Relaxed surfaces of Sn2Se3 (R-3m)

Miller indices refer to the conventional cell with roughly a = 4.0 Å, c = 28.6 Å. A slab's termination, or an adsorbate's site, needn't be the most stable one. Unless it was free, the lattice is the bulk crystal's, which may come from another functional.

A (0001) slab (3 Se and 2 Sn atoms), relaxed in RPBE:
5
Lattice="3.9979 0 0 -1.999 3.4623 0 0 0 20.9761" pbc="T T F"
Se 0 0 7.077
Sn 1.999 1.154 8.613
Se 0 2.308 10.488
Sn 0 0 12.363
Se 1.999 1.154 13.899

A (0001) slab with O added as an adsorbate (1 O, 9 Se and 6 Sn atoms), relaxed in RPBE with the first 9 atoms held:
16
Lattice="0 6.9246 0 -5.9969 3.4623 0 0 0 20.9761" pbc="T T F"
Se 0 0 5.827
Se -1.999 3.462 5.827
Se -3.998 6.925 5.827
Sn -1.999 1.154 7.363
Sn -3.998 4.616 7.363
Sn 0 4.616 7.363
Se -3.998 2.308 9.238
Se 0 2.308 9.238
Se -1.999 5.77 9.238
Sn -1.953 3.436 11.077
Sn -3.997 6.977 11.077
Sn -0.091 6.872 11.29
Se -0.011 4.461 12.672
Se -2.139 8.146 12.672
Se -3.464 4.925 12.921
O -4.994 4.041 13.023

A (0001) slab with O added as an adsorbate (1 O, 9 Se and 6 Sn atoms), relaxed in RPBE with the first 9 atoms held:
16
Lattice="0 6.9246 0 -5.9969 3.4623 0 0 0 20.9761" pbc="T T F"
Se 0 0 5.827
Se -1.999 3.462 5.827
Se -3.998 6.925 5.827
Sn -1.999 1.154 7.363
Sn -3.998 4.616 7.363
Sn 0 4.616 7.363
Se -3.998 2.308 9.238
Se 0 2.308 9.238
Se -1.999 5.77 9.238
Sn -2.126 3.378 11.106
Sn -5.987 3.615 11.106
Sn -3.853 6.841 11.108
Se -5.987 8.073 12.551
Se -3.985 4.613 12.721
Se -1.99 8.069 12.721
O 0 4.616 14.227

A (0001) slab (9 Se and 6 Sn atoms), relaxed in RPBE with the first 9 atoms held:
15
Lattice="0 6.9246 0 -5.9969 3.4623 0 0 0 20.9761" pbc="T T F"
Se 0 0 5.827
Se -1.999 3.462 5.827
Se -3.998 6.925 5.827
Sn -1.999 1.154 7.363
Sn -3.998 4.616 7.363
Sn 0 4.616 7.363
Se -3.998 2.308 9.238
Se 0 2.308 9.238
Se -1.999 5.77 9.238
Sn -1.991 3.466 11.144
Sn -3.99 6.93 11.144
Sn -5.992 3.465 11.156
Se -1.995 1.157 12.692
Se -3.994 4.619 12.687
Se -5.992 8.081 12.692
